SrCd4Ge3 (P4/mmm)

SrCd4Ge3 was modelled from SrMg4Ge3 (P4/mmm; itself a constructed crystal) by replacing Mg by Cd.

How was it computed?
We optimised the atoms and lattice with plane-wave r2SCAN in VASP, keeping the symmetry. For comparison we relaxed it with PBEsol (Quantum ESPRESSO) and the machine-learned potential SevenNet-0.

Computing times, on virtual CPUs of a shared Intel Xeon server
Method | k-points | One run
r2SCAN (VASP) | 9×9×5 | not given
r2SCAN (GPAW) | 9×9×5 | 2.6 min on 8 CPUs
PBEsol (Quantum ESPRESSO) | 9×9×5 | not given
SevenNet-0 | n/a | under 1 s on 1 CPU
One run is the wall time to compute the 8-atom cell from scratch, at fixed geometry with those k-points, plus any analysis of its bands, orbitals and charges, which differs between methods.

The density of states is a broadened average over interpolated bands, and can be 20% or more from the value at the Fermi level itself.

What does the calculation predict?
Property | r2SCAN | PBEsol | SevenNet-0
Formation energy (eV/atom) | −0.188 | −0.167 | −0.205
Volume per atom (Å³) | 23.74 | 22.97 | 24.63
Bulk modulus (GPa) | n/a | n/a | 47
Density of states at E_F (states/eV per atom) | 0.20 | 0.23 | n/a

It has no band gap in r2SCAN. MS-PBEl in the program VASP has no result, as its relaxation didn't settle in 14 steps.

What is known of its stability?
At 0 K, SevenNet-0 finds a vibration that is very soft or unstable.

Where are the atoms?
The crystal is tetragonal (P4/mmm). Its primitive cell in JSON:
{"lattice_angstrom": [[4.6504, 0.0, 0.0], [0.0, 4.6504, 0.0], [0.0, 0.0, 8.7829]], "species": ["Cd", "Cd", "Cd", "Cd", "Ge", "Ge", "Ge", "Sr"], "fractional": [[0.0, 0.5, 0.3163], [0.0, 0.5, 0.6837], [0.5, 0.0, 0.3163], [0.5, 0.0, 0.6837], [0.0, 0.0, 0.5], [0.5, 0.5, 0.1416], [0.5, 0.5, 0.8584], [0.0, 0.0, 0.0]]}